Relaxed structures from a DFT study of the reaction N-Hf(NMe2)3* + NH3 → N-Hf(NH2)(NMe2)2* + HNMe2 (co-reactant's ligand exchange; following N-H* + Hf(NMe2)4 → N-Hf(NMe2)3* + HNMe2; the grafted Hf is bonded to one NH and one NH2 of the surface) on β-Si3N4(0001) with 6.0 NH2 and 6.0 NH per nm²

They can include metastable forms and reference structures, such as a clean host or a free molecule. Learned potentials proposed many of the starting structures, and made any amorphous part.

A slab (C6H65HfN73Si45), relaxed in r2SCAN+rVV10 with the first 60 atoms held:
190
Lattice="13.1581 0 0 -6.5791 11.3953 0 0 0 27.5" pbc="T T F"
H 10.907 0.976 6
H 6.859 1.361 6
H 1.971 1.461 6
H 4.328 4.775 6
H 0.28 5.159 6
H 8.55 5.26 6
H -2.251 8.573 6
H 6.859 8.958 6
H 1.971 9.058 6
H 4.546 1.866 6.36
H -0.657 2.727 6.36
H 9.269 3.005 6.359
H -2.033 5.664 6.36
H 5.922 6.525 6.36
H 2.689 6.803 6.359
H 4.546 9.463 6.36
H -0.657 10.323 6.36
H -3.89 10.602 6.359
N 8.772 0 7.197
Si 10.487 0.212 7.197
Si 7.731 1.379 7.197
Si 1.52 2.207 7.197
N -0.203 2.392 7.197
N 4.609 2.426 7.197
N 8.752 2.779 7.197
N 2.193 3.798 7.197
Si 3.908 4.011 7.197
Si 1.152 5.177 7.197
Si 8.099 6.006 7.197
N -1.97 6.225 7.197
N 6.376 6.191 7.197
N 2.173 6.577 7.197
N -4.386 7.597 7.197
Si -2.672 7.809 7.197
Si 7.731 8.975 7.197
Si 1.52 9.804 7.197
N -0.203 9.989 7.197
N 4.609 10.023 7.197
N -4.406 10.375 7.197
N 4.386 0 8.649
N 10.985 1.02 8.649
N 1.97 1.372 8.649
N 6.783 1.406 8.649
Si 5.059 1.591 8.649
Si -1.152 2.42 8.649
Si 9.251 3.586 8.649
N -2.193 3.799 8.649
N 4.406 4.818 8.649
N 0.203 5.205 8.649
N 8.549 5.171 8.649
Si -1.52 5.389 8.649
Si 5.427 6.218 8.649
Si 2.672 7.384 8.649
N 4.386 7.597 8.649
N -2.173 8.617 8.649
N 1.97 8.969 8.649
N 6.782 9.003 8.649
Si 5.059 9.188 8.649
Si -1.152 10.017 8.649
Si -3.908 11.183 8.649
N 8.772 0.001 10.133
Si 10.493 0.2 10.099
Si 7.736 1.391 10.103
Si 1.506 2.209 10.102
N -0.22 2.394 10.095
N 4.617 2.412 10.094
N 8.761 2.793 10.097
N 2.191 3.799 10.129
Si 3.912 3.998 10.103
Si 1.157 5.19 10.11
Si 8.084 6.007 10.1
N -1.962 6.211 10.094
N 6.36 6.188 10.095
N 2.179 6.592 10.092
N -4.387 7.596 10.132
Si -2.665 7.797 10.101
Si 7.739 8.988 10.102
Si 1.506 9.804 10.101
N -0.218 9.99 10.093
N 4.617 10.011 10.093
N -4.399 10.389 10.094
Si 5.075 9.175 11.548
N 4.384 0.001 11.645
N 10.992 1.004 11.556
N 1.945 1.375 11.557
N 6.795 1.424 11.559
Si 5.072 1.589 11.558
Si -1.163 2.414 11.555
Si 9.246 3.604 11.555
N 4.412 4.794 11.558
N 0.22 5.225 11.571
N 8.53 5.176 11.558
Si -1.495 5.389 11.555
Si 5.412 6.199 11.555
Si 2.667 7.399 11.553
N 4.387 7.592 11.638
N -2.17 8.603 11.553
N 1.952 8.975 11.555
N 6.794 9.019 11.556
Si -1.165 10.009 11.552
Si -3.914 11.201 11.556
N -2.194 3.803 11.658
N -0.161 2.432 12.939
N 4.554 2.447 12.939
N 8.751 2.727 12.94
N 6.418 6.217 12.938
N -2.037 6.257 12.926
N 2.191 6.524 12.933
N -0.159 10.022 12.932
N 4.55 10.032 12.928
N -4.402 10.32 12.937
Si 10.475 0.211 13.003
Si 7.718 1.363 13.025
Si 1.538 2.211 13.023
Si 3.89 4.021 13.025
Si 8.11 6.018 13.01
Si -2.688 7.837 13.016
Si 7.718 8.966 13.022
Si 1.533 9.808 13.017
Si 1.146 5.173 13.061
N 8.774 0.005 13.187
N 2.186 3.8 13.179
N 8.767 7.602 13.184
H 4.138 1.821 13.629
H 9.489 2.706 13.638
H -0.493 3.112 13.619
H -2.454 5.63 13.608
H 2.951 6.485 13.61
H 6.072 6.888 13.624
H 4.123 9.399 13.605
H -3.651 10.282 13.626
H -0.509 10.683 13.624
H -0.498 5.993 14.324
N 11 1.046 14.445
N 6.724 1.296 14.43
N 2.072 1.379 14.434
N 4.332 4.913 14.43
N 8.644 5.178 14.446
N -2.242 8.723 14.428
N 6.718 8.894 14.429
N 2.083 8.975 14.423
H 1.778 0.417 14.528
H 12.012 1.115 14.5
N 0.198 5.256 14.487
H 1.762 8.026 14.549
H 6.033 2.018 14.575
H 8.236 4.256 14.554
H 5.306 5.113 14.598
H -1.258 8.906 14.567
H 6.034 9.627 14.554
H 10.656 0.56 15.267
H 7.181 1.026 15.288
H 1.846 1.905 15.273
H 11.087 2.88 15.281
H 3.843 4.654 15.275
H 8.462 5.734 15.276
H -2.659 8.365 15.277
H 7.215 8.706 15.288
H 2.014 9.498 15.286
H 10.489 4.402 15.39
H 2.68 6.641 15.767
N -2.091 3.715 15.882
Hf 0.017 4.762 16.479
H 10.511 3.444 16.687
H 0.113 0.775 16.858
C 2.658 6.609 16.854
H -0.112 7.68 16.973
H 11.855 1.809 17.079
N 0.552 2.832 17.135
H 3.668 6.324 17.195
H 2.487 7.636 17.227
H 2.289 1.611 17.272
N 1.654 5.693 17.324
H -1.804 8.094 17.286
C -0.269 1.665 17.39
H 2.573 3.355 17.449
N -1.35 6.029 17.421
C -0.981 7.424 17.584
C 1.877 2.549 17.678
H -3.443 6.295 17.687
C -2.575 5.78 18.139
H 10.345 4.715 18.194
H -0.279 1.404 18.46
H -0.742 7.672 18.631
H 1.848 2.422 18.772
C 1.693 5.606 18.771
H 2.654 5.205 19.132
H 0.904 4.947 19.15
H -2.515 6.135 19.18
H 1.555 6.592 19.241

A slab (C6H65HfN73Si45), relaxed in r2SCAN+rVV10 with the first 60 atoms held:
190
Lattice="13.1581 0 0 -6.5791 11.3953 0 0 0 27.5" pbc="T T F"
H 10.907 0.976 6
H 6.859 1.361 6
H 1.971 1.461 6
H 4.328 4.775 6
H 0.28 5.159 6
H 8.55 5.26 6
H -2.251 8.573 6
H 6.859 8.958 6
H 1.971 9.058 6
H 4.546 1.866 6.36
H -0.657 2.727 6.36
H 9.269 3.005 6.359
H -2.033 5.664 6.36
H 5.922 6.525 6.36
H 2.689 6.803 6.359
H 4.546 9.463 6.36
H -0.657 10.323 6.36
H -3.89 10.602 6.359
N 8.772 0 7.197
Si 10.487 0.212 7.197
Si 7.731 1.379 7.197
Si 1.52 2.207 7.197
N -0.203 2.392 7.197
N 4.609 2.426 7.197
N 8.752 2.779 7.197
N 2.193 3.798 7.197
Si 3.908 4.011 7.197
Si 1.152 5.177 7.197
Si 8.099 6.006 7.197
N -1.97 6.225 7.197
N 6.376 6.191 7.197
N 2.173 6.577 7.197
N -4.386 7.597 7.197
Si -2.672 7.809 7.197
Si 7.731 8.975 7.197
Si 1.52 9.804 7.197
N -0.203 9.989 7.197
N 4.609 10.023 7.197
N -4.406 10.375 7.197
N 4.386 0 8.649
N 10.985 1.02 8.649
N 1.97 1.372 8.649
N 6.783 1.406 8.649
Si 5.059 1.591 8.649
Si -1.152 2.42 8.649
Si 9.251 3.586 8.649
N -2.193 3.799 8.649
N 4.406 4.818 8.649
N 0.203 5.205 8.649
N 8.549 5.171 8.649
Si -1.52 5.389 8.649
Si 5.427 6.218 8.649
Si 2.672 7.384 8.649
N 4.386 7.597 8.649
N -2.173 8.617 8.649
N 1.97 8.969 8.649
N 6.782 9.003 8.649
Si 5.059 9.188 8.649
Si -1.152 10.017 8.649
Si -3.908 11.183 8.649
N 8.772 0.001 10.133
Si 10.493 0.202 10.102
Si 7.737 1.391 10.103
Si 1.504 2.208 10.106
N -0.22 2.395 10.096
N 4.617 2.412 10.095
N 8.758 2.793 10.095
N 2.194 3.798 10.139
Si 3.914 3.998 10.103
Si 1.156 5.188 10.112
Si 8.086 6.007 10.101
N -1.958 6.21 10.097
N 6.361 6.191 10.09
N 2.182 6.588 10.091
N -4.385 7.597 10.131
Si -2.663 7.794 10.102
Si 7.739 8.988 10.101
Si 1.506 9.806 10.099
N -0.219 9.988 10.093
N 4.617 10.012 10.093
N -4.399 10.39 10.093
Si 5.416 6.212 11.546
Si 2.671 7.399 11.547
N 10.992 1.002 11.556
N 1.943 1.376 11.564
N 6.794 1.423 11.559
Si 5.073 1.579 11.554
Si -1.168 2.415 11.557
Si 9.243 3.604 11.556
N 10.96 3.803 11.645
N 4.422 4.795 11.562
N 0.225 5.225 11.574
N 8.52 5.173 11.558
Si -1.496 5.386 11.562
N 4.388 7.6 11.636
N -2.163 8.593 11.558
N 1.951 8.971 11.553
N 6.797 9.022 11.555
Si 5.077 9.186 11.551
Si -1.166 10.003 11.552
Si -3.915 11.201 11.554
N -2.196 11.391 11.638
N -0.167 2.446 12.937
N 4.539 2.424 12.939
N 8.756 2.723 12.938
N -2.034 6.241 12.943
N 6.421 6.262 12.928
N 2.207 6.507 12.923
N -0.16 10.028 12.931
N 4.555 10.043 12.933
N -4.392 10.315 12.933
Si 10.481 0.225 13.02
Si 7.724 1.363 13.022
Si 1.522 2.206 13.032
Si 3.899 4.008 13.016
Si 8.113 6.015 13.016
Si -2.681 7.823 13.022
Si 7.728 8.965 13.017
Si 1.533 9.812 13.007
Si 1.145 5.165 13.065
N 2.2 3.79 13.215
N -4.386 7.6 13.184
N 2.195 11.394 13.185
H 4.102 1.787 13.605
H 9.516 2.674 13.616
H -0.521 3.084 13.647
H -2.485 5.609 13.605
H 2.938 6.532 13.626
H 6.112 6.988 13.576
H 4.167 9.411 13.63
H -3.635 10.268 13.615
H -0.499 10.704 13.614
H 5.414 5.223 14.264
N 10.912 1.115 14.426
N 2.025 1.332 14.434
N 6.721 1.294 14.428
N 4.473 4.865 14.423
N 8.652 5.176 14.42
H -0.58 5.809 14.396
N -2.239 8.726 14.426
N 2.038 8.936 14.423
N 6.722 8.902 14.423
H 1.723 0.367 14.463
H 6.033 2.024 14.542
H 8.368 4.216 14.549
N 0.231 5.199 14.501
H 1.619 8.013 14.457
H 11.874 1.365 14.604
H -1.258 8.929 14.555
H 6.072 9.663 14.561
H 4.506 4.247 15.226
H 10.442 0.83 15.272
H 7.211 1.107 15.292
H 1.801 1.792 15.31
H 8.613 5.699 15.284
H -2.651 8.386 15.284
H 7.221 8.69 15.277
H 1.83 9.452 15.271
H 3.275 5.838 15.689
H 3.428 2.886 15.97
H 10.356 3.101 15.992
H -2.255 4.77 16.128
H 2.461 7.173 16.153
H 0.257 7.709 16.305
N 2.577 6.186 16.363
Hf 0.623 4.712 16.486
C 10.909 3.801 16.635
N -0.893 3.355 16.884
H 11.694 1.324 17.073
C 3.33 2.967 17.054
H 3.007 6.132 17.281
C -0.126 7.575 17.32
H -1.116 8.058 17.349
H 3.47 1.948 17.45
N 2.05 3.514 17.421
H 4.177 3.567 17.441
C -0.886 2.103 17.597
H 10.336 3.916 17.572
H 0.135 1.737 17.713
N -0.216 6.174 17.663
H 0.522 8.146 18.009
H 11.824 2.192 18.603
H -1.956 6.449 18.831
C 1.879 3.452 18.861
C -0.956 5.987 18.889
H -1.096 4.925 19.094
H 1.924 2.417 19.237
H 0.911 3.862 19.162
H 2.658 4.02 19.398
H -0.447 6.439 19.755

A slab (C6H65HfN73Si45), relaxed in r2SCAN+rVV10 with the first 60 atoms held:
190
Lattice="13.1581 0 0 -6.5791 11.3953 0 0 0 27.5" pbc="T T F"
H 10.907 0.976 6
H 6.859 1.361 6
H 1.971 1.461 6
H 4.328 4.775 6
H 0.28 5.159 6
H 8.55 5.26 6
H -2.251 8.573 6
H 6.859 8.958 6
H 1.971 9.058 6
H 4.546 1.866 6.36
H -0.657 2.727 6.36
H 9.268 3.005 6.359
H -2.033 5.664 6.36
H 5.922 6.525 6.36
H 2.69 6.803 6.359
H 4.546 9.463 6.36
H -0.657 10.323 6.36
H -3.89 10.602 6.359
N 8.772 0 7.197
Si 10.487 0.212 7.197
Si 7.731 1.378 7.197
Si 1.52 2.207 7.197
N -0.203 2.392 7.197
N 4.609 2.426 7.197
N 8.752 2.779 7.197
N 2.193 3.798 7.197
Si 3.908 4.011 7.197
Si 1.152 5.177 7.197
Si 8.099 6.006 7.197
N -1.97 6.225 7.197
N 6.376 6.19 7.197
N 2.173 6.577 7.197
N -4.386 7.597 7.197
Si -2.672 7.809 7.197
Si 7.731 8.975 7.197
Si 1.52 9.804 7.197
N -0.203 9.989 7.197
N 4.609 10.023 7.197
N -4.406 10.375 7.197
N 4.386 0 8.649
N 10.985 1.02 8.649
N 1.97 1.372 8.649
N 6.782 1.406 8.649
Si 5.059 1.591 8.649
Si -1.152 2.42 8.649
Si 9.251 3.586 8.649
N -2.193 3.798 8.649
N 4.406 4.818 8.649
N 0.203 5.205 8.649
N 8.549 5.171 8.649
Si -1.52 5.39 8.649
Si 5.427 6.218 8.649
Si 2.672 7.384 8.649
N 4.386 7.597 8.649
N -2.173 8.617 8.649
N 1.97 8.969 8.649
N 6.782 9.003 8.649
Si 5.059 9.188 8.649
Si -1.152 10.017 8.649
Si -3.908 11.183 8.649
N 8.773 0 10.131
Si 10.493 0.201 10.099
Si 7.737 1.39 10.102
Si 1.507 2.211 10.1
N -0.22 2.392 10.096
N 4.615 2.414 10.093
N 8.762 2.792 10.097
N 2.19 3.8 10.125
Si 3.911 4 10.101
Si 1.155 5.191 10.111
Si 8.084 6.007 10.101
N -1.964 6.21 10.096
N 6.361 6.191 10.096
N 2.179 6.592 10.095
N -4.387 7.597 10.133
Si -2.666 7.797 10.1
Si 7.736 8.988 10.103
Si 1.506 9.804 10.102
N -0.219 9.991 10.095
N 4.616 10.011 10.094
N -4.399 10.388 10.095
N 1.954 1.376 11.549
N 4.41 4.801 11.549
N 4.385 0.004 11.65
N 10.989 1.006 11.555
N 6.795 1.422 11.555
Si 5.074 1.593 11.557
Si -1.156 2.409 11.56
Si 9.249 3.6 11.557
N 0.217 5.226 11.569
N 8.534 5.175 11.559
Si -1.498 5.388 11.557
Si 5.41 6.203 11.556
Si 2.662 7.396 11.561
N 4.383 7.595 11.647
N -2.17 8.602 11.552
N 1.95 8.973 11.556
N 6.79 9.018 11.557
Si 5.07 9.18 11.554
Si -1.166 10.01 11.555
Si -3.913 11.2 11.555
N -2.19 3.799 11.665
N -0.147 2.412 12.947
N 4.581 2.466 12.938
N 8.751 2.726 12.943
N 6.416 6.209 12.94
N -2.047 6.252 12.935
N 2.172 6.529 12.946
N -0.163 10.017 12.936
N 4.549 10.043 12.935
N -4.413 10.327 12.937
Si 10.459 0.218 13
Si 7.713 1.364 13.022
Si 1.56 2.215 13.013
Si 3.9 4.034 13.021
Si 8.107 6.018 13.009
Si -2.692 7.839 13.015
Si 7.714 8.967 13.022
Si 1.529 9.804 13.017
Si 1.141 5.165 13.061
N 8.762 0.002 13.179
N 2.198 3.802 13.155
N 8.763 7.603 13.185
H 4.165 1.838 13.625
H 9.501 2.678 13.629
H -0.453 3.139 13.595
H -2.527 5.623 13.576
H 2.933 6.488 13.625
H 6.061 6.864 13.635
H 4.113 9.41 13.607
H -3.659 10.289 13.623
H -0.509 10.683 13.625
H -0.649 5.715 14.297
N 10.955 1.1 14.421
H 11.96 1.244 14.405
N 6.723 1.295 14.434
N 2.154 1.401 14.413
N 4.291 4.927 14.431
N 8.652 5.178 14.447
N -2.254 8.749 14.414
N 6.715 8.895 14.431
N 2.098 8.978 14.42
H 8.272 4.241 14.527
N 0.168 5.122 14.466
H 1.805 8.018 14.538
H 1.845 0.459 14.601
H 6.05 2.031 14.586
H -1.271 8.919 14.57
H 6.031 9.628 14.553
H 5.244 5.112 14.694
H 3.665 4.796 15.218
H 10.696 0.601 15.265
H 7.209 1.046 15.284
H 2.188 1.961 15.255
H 8.416 5.715 15.275
H -2.707 8.445 15.264
H 7.214 8.711 15.29
H 2.017 9.496 15.284
H 10.508 4.443 15.537
H 11.137 2.956 15.567
H -0.016 1.421 15.924
N -1.996 3.855 16.058
H -2.155 6.476 16.324
H 3.495 6.766 16.316
Hf 0.3 4.652 16.492
H 1.783 7.162 16.548
C 2.613 6.573 16.947
C 0.071 1.476 17.008
H 10.74 3.691 16.968
N 2.258 5.165 16.994
H 4.276 4.554 17.246
H 0.834 0.737 17.304
C -1.826 6.743 17.331
H 12.275 1.132 17.45
N 0.419 2.806 17.43
H -1.705 7.838 17.351
H 3.048 3.345 17.664
C 3.277 4.411 17.69
N -0.594 6.072 17.677
H -2.645 6.502 18.031
H 2.837 6.967 17.951
H 3.365 4.718 18.747
C 0.626 2.836 18.866
H 0.048 7.636 18.947
C -0.097 6.545 18.951
H 1.445 2.168 19.176
H 0.883 3.842 19.207
H 0.865 6.086 19.184
H -0.275 2.519 19.417
H -0.792 6.317 19.774

A slab (C6H62HfN72Si45), relaxed in r2SCAN+rVV10 with the first 60 atoms held:
186
Lattice="13.1581 0 0 -6.5791 11.3953 0 0 0 27.5" pbc="T T F"
H 10.907 0.976 6
H 6.859 1.361 6
H 1.971 1.461 6
H 4.328 4.775 6
H 0.28 5.159 6
H 8.55 5.26 6
H -2.251 8.573 6
H 6.859 8.958 6
H 1.971 9.058 6
H 4.546 1.866 6.36
H -0.657 2.727 6.36
H 9.268 3.005 6.359
H -2.033 5.664 6.36
H 5.922 6.525 6.36
H 2.69 6.803 6.359
H 4.546 9.463 6.36
H -0.657 10.323 6.36
H -3.89 10.602 6.359
N 8.772 0 7.197
Si 10.487 0.212 7.197
Si 7.731 1.378 7.197
Si 1.52 2.207 7.197
N -0.203 2.392 7.197
N 4.609 2.426 7.197
N 8.752 2.779 7.197
N 2.193 3.798 7.197
Si 3.908 4.011 7.197
Si 1.152 5.177 7.197
Si 8.099 6.006 7.197
N -1.97 6.225 7.197
N 6.376 6.19 7.197
N 2.173 6.577 7.197
N -4.386 7.597 7.197
Si -2.672 7.809 7.197
Si 7.731 8.975 7.197
Si 1.52 9.804 7.197
N -0.203 9.989 7.197
N 4.609 10.023 7.197
N -4.406 10.375 7.197
N 4.386 0 8.649
N 10.985 1.02 8.649
N 1.97 1.372 8.649
N 6.782 1.406 8.649
Si 5.059 1.591 8.649
Si -1.152 2.42 8.649
Si 9.251 3.586 8.649
N -2.193 3.798 8.649
N 4.406 4.818 8.649
N 0.203 5.205 8.649
N 8.549 5.171 8.649
Si -1.52 5.39 8.649
Si 5.427 6.218 8.649
Si 2.672 7.384 8.649
N 4.386 7.597 8.649
N -2.173 8.617 8.649
N 1.97 8.969 8.649
N 6.782 9.003 8.649
Si 5.059 9.188 8.649
Si -1.152 10.017 8.649
Si -3.908 11.183 8.649
N 8.772 0.001 10.132
Si 10.493 0.201 10.1
Si 7.737 1.391 10.102
Si 1.506 2.209 10.102
N -0.22 2.393 10.095
N 4.615 2.412 10.095
N 8.759 2.793 10.096
N 2.19 3.8 10.132
Si 3.911 3.999 10.101
Si 1.155 5.191 10.113
Si 8.085 6.008 10.1
N -1.961 6.21 10.097
N 6.362 6.192 10.092
N 2.179 6.59 10.094
N -4.384 7.598 10.131
Si -2.663 7.797 10.103
Si 7.739 8.988 10.102
Si 1.505 9.805 10.1
N -0.22 9.989 10.095
N 4.618 10.012 10.092
N -4.397 10.39 10.096
Si 5.412 6.208 11.548
Si 5.076 9.181 11.55
N 10.991 1.003 11.555
N 1.95 1.378 11.557
N 6.794 1.423 11.558
Si 5.073 1.588 11.558
Si -1.165 2.411 11.555
Si 9.244 3.604 11.556
N 4.414 4.8 11.552
N 0.219 5.228 11.577
N 8.526 5.176 11.556
Si -1.5 5.386 11.56
Si 2.668 7.399 11.554
N 4.386 7.598 11.636
N -2.164 8.596 11.561
N 1.952 8.973 11.552
N 6.796 9.02 11.555
Si -1.163 10.005 11.558
Si -3.913 11.201 11.558
N 4.386 -0.001 11.65
N -2.195 3.8 11.651
N -0.158 2.432 12.937
N 4.556 2.451 12.938
N 8.755 2.726 12.941
N -2.043 6.24 12.944
N 6.415 6.233 12.93
N 2.192 6.525 12.936
N -0.156 10.018 12.94
N 4.559 10.04 12.93
N -4.405 10.326 12.941
Si 10.476 0.216 13.01
Si 7.724 1.363 13.02
Si 1.54 2.217 13.019
Si 3.896 4.029 13.015
Si 8.105 6.018 13.01
Si -2.687 7.825 13.022
Si 7.721 8.967 13.021
Si 1.54 9.804 13.013
Si 1.148 5.176 13.062
N 8.772 0.001 13.18
N 2.195 3.804 13.182
N 8.767 7.602 13.185
H 4.134 1.824 13.622
H 9.508 2.688 13.626
H -0.507 3.098 13.622
H -2.503 5.609 13.602
H 2.942 6.497 13.626
H 6.076 6.914 13.609
H 4.136 9.408 13.61
H -3.656 10.289 13.631
H -0.487 10.707 13.616
H -0.597 5.848 14.305
N 10.945 1.093 14.425
N 6.724 1.291 14.428
N 2.079 1.396 14.44
N 4.357 4.929 14.416
N 8.642 5.176 14.423
N -2.236 8.722 14.43
N 6.719 8.893 14.428
N 2.118 8.976 14.413
H 11.94 1.237 14.538
H 8.289 4.235 14.539
H 5.341 5.141 14.514
N 0.2 5.23 14.498
H -1.258 8.952 14.531
H 1.76 0.445 14.563
H 6.045 2.027 14.562
H 1.813 8.024 14.556
H 6.045 9.633 14.56
H 10.529 0.741 15.277
H 7.211 1.068 15.284
H 1.893 1.956 15.267
H 3.981 4.547 15.272
H 8.546 5.71 15.276
H -2.628 8.372 15.294
H 7.215 8.684 15.283
H 2.048 9.514 15.265
H -1.567 3.031 15.882
H 10.028 3.807 15.992
H 0.111 7.949 16.292
Hf 0.3 4.887 16.53
C 10.914 3.54 16.58
H 3.39 2.711 16.73
N 1.365 3.242 17.143
H 3.098 4.433 17.063
H 1.396 1.121 17.223
N -1.602 4.698 17.164
H 1.525 8.504 17.204
H 10.621 2.799 17.342
C 2.794 3.414 17.332
C 0.62 7.88 17.257
H -0.174 1.873 17.547
H -3.356 5.819 17.519
N 0.941 6.506 17.574
C 0.902 1.985 17.693
C -2.462 5.445 18.044
H -0.036 8.327 18.02
H 3.082 3.269 18.385
H -1.928 6.303 18.456
H 1.104 1.919 18.773
C 1.649 6.405 18.834
H 2.623 6.916 18.796
H 10.34 4.83 18.884
H 1.828 5.361 19.099
H 1.074 6.861 19.654

A slab (C6H62HfN72Si45), relaxed in r2SCAN+rVV10 with the first 60 atoms held:
186
Lattice="13.1581 0 0 -6.5791 11.3953 0 0 0 27.5" pbc="T T F"
H 10.907 0.976 6
H 6.859 1.361 6
H 1.971 1.461 6
H 4.328 4.775 6
H 0.28 5.159 6
H 8.55 5.26 6
H -2.251 8.573 6
H 6.859 8.958 6
H 1.971 9.058 6
H 4.546 1.866 6.36
H -0.657 2.727 6.36
H 9.268 3.005 6.359
H -2.033 5.664 6.36
H 5.922 6.525 6.36
H 2.69 6.803 6.359
H 4.546 9.463 6.36
H -0.657 10.323 6.36
H -3.89 10.602 6.359
N 8.772 0 7.197
Si 10.487 0.212 7.197
Si 7.731 1.378 7.197
Si 1.52 2.207 7.197
N -0.203 2.392 7.197
N 4.609 2.426 7.197
N 8.752 2.779 7.197
N 2.193 3.798 7.197
Si 3.908 4.011 7.197
Si 1.152 5.177 7.197
Si 8.099 6.006 7.197
N -1.97 6.225 7.197
N 6.376 6.19 7.197
N 2.173 6.577 7.197
N -4.386 7.597 7.197
Si -2.672 7.809 7.197
Si 7.731 8.975 7.197
Si 1.52 9.804 7.197
N -0.203 9.989 7.197
N 4.609 10.023 7.197
N -4.406 10.375 7.197
N 4.386 0 8.649
N 10.985 1.02 8.649
N 1.97 1.372 8.649
N 6.782 1.406 8.649
Si 5.059 1.591 8.649
Si -1.152 2.42 8.649
Si 9.251 3.586 8.649
N -2.193 3.798 8.649
N 4.406 4.818 8.649
N 0.203 5.205 8.649
N 8.549 5.171 8.649
Si -1.52 5.39 8.649
Si 5.427 6.218 8.649
Si 2.672 7.384 8.649
N 4.386 7.597 8.649
N -2.173 8.617 8.649
N 1.97 8.969 8.649
N 6.782 9.003 8.649
Si 5.059 9.188 8.649
Si -1.152 10.017 8.649
Si -3.908 11.183 8.649
N 8.773 0 10.129
Si 10.493 0.201 10.1
Si 7.739 1.39 10.101
Si 1.506 2.21 10.1
N -0.219 2.393 10.097
N 4.614 2.414 10.092
N 8.761 2.793 10.095
N 2.191 3.8 10.131
Si 3.912 4 10.101
Si 1.156 5.19 10.109
Si 8.085 6.007 10.101
N -1.96 6.21 10.098
N 6.361 6.192 10.094
N 2.179 6.591 10.095
N -4.386 7.598 10.132
Si -2.665 7.796 10.102
Si 7.737 8.988 10.103
Si 1.505 9.805 10.1
N -0.22 9.989 10.094
N 4.617 10.011 10.095
N -4.4 10.389 10.095
N 4.383 0.002 11.646
N 10.991 1.005 11.553
N 1.953 1.378 11.553
N 6.792 1.419 11.551
Si 5.074 1.589 11.552
Si -1.158 2.407 11.561
Si 9.247 3.602 11.557
N 4.413 4.802 11.551
N 0.219 5.221 11.572
N 8.536 5.177 11.556
Si -1.501 5.385 11.562
Si 5.415 6.207 11.555
Si 2.666 7.399 11.557
N 4.385 7.598 11.649
N -2.168 8.597 11.557
N 1.949 8.972 11.553
N 6.793 9.018 11.558
Si 5.073 9.185 11.558
Si -1.168 10.007 11.554
Si -3.914 11.2 11.556
N -2.19 3.797 11.659
N -0.145 2.416 12.947
N 4.579 2.46 12.934
N 8.744 2.729 12.937
N -2.03 6.245 12.949
N 6.423 6.216 12.935
N 2.182 6.525 12.943
N -0.166 10.018 12.936
N 4.554 10.053 12.938
N -4.407 10.323 12.937
Si 10.459 0.227 13.007
Si 7.713 1.368 13.016
Si 1.558 2.213 13.018
Si 3.911 4.03 13.02
Si 1.149 5.162 13.05
Si 8.114 6.01 13.017
Si -2.683 7.828 13.022
Si 7.721 8.962 13.022
Si 1.527 9.811 13.008
N 8.759 0.003 13.17
N 2.206 3.801 13.183
N -4.387 7.599 13.188
H 4.166 1.828 13.62
H 9.5 2.674 13.62
H -0.484 3.097 13.624
H -2.508 5.616 13.596
H 2.951 6.479 13.612
H 6.072 6.876 13.629
H 4.133 9.421 13.619
H -3.65 10.282 13.619
H -0.507 10.691 13.621
H -0.607 5.768 14.339
N 10.883 1.149 14.403
N 6.72 1.294 14.43
N 2.155 1.385 14.41
N 4.337 4.924 14.423
N 8.681 5.176 14.426
N -2.241 8.737 14.424
N 6.72 8.898 14.432
N 2.088 8.974 14.412
H 11.862 1.366 14.506
N 0.202 5.156 14.49
H 1.777 8.015 14.495
H 1.841 0.443 14.588
H 6.059 2.043 14.577
H 8.359 4.227 14.558
H 5.304 5.111 14.633
H -1.256 8.915 14.567
H 6.053 9.646 14.559
H 3.763 4.776 15.243
H 10.493 0.806 15.27
H 7.222 1.071 15.278
H 2.195 1.935 15.258
H 8.603 5.715 15.279
H -2.678 8.412 15.275
H 7.22 8.699 15.288
H 1.966 9.482 15.277
H -0.002 1.645 15.832
H 3.806 6.871 16.264
Hf 0.613 4.918 16.491
H -2.139 5.128 16.452
H 2.121 7.357 16.463
H -2.544 6.812 16.766
C -0.076 1.749 16.912
C 2.925 6.767 16.913
N 2.509 5.385 17.077
H 12.054 1.5 17.221
C -2.02 5.938 17.185
N 0.302 3.078 17.319
H 4.461 4.597 17.335
H 0.586 0.989 17.357
N -0.622 6.219 17.439
C 3.476 4.613 17.828
H 3.139 3.58 17.933
H 3.16 7.23 17.884
H -2.555 5.637 18.099
H -0.874 8.219 18.066
C -0.433 7.269 18.406
H 0.631 7.439 18.584
C 0.31 3.187 18.771
H 3.631 5.03 18.834
H 0.602 4.193 19.094
H 1.025 2.482 19.22
H -0.68 2.978 19.205
H -0.901 7.025 19.373
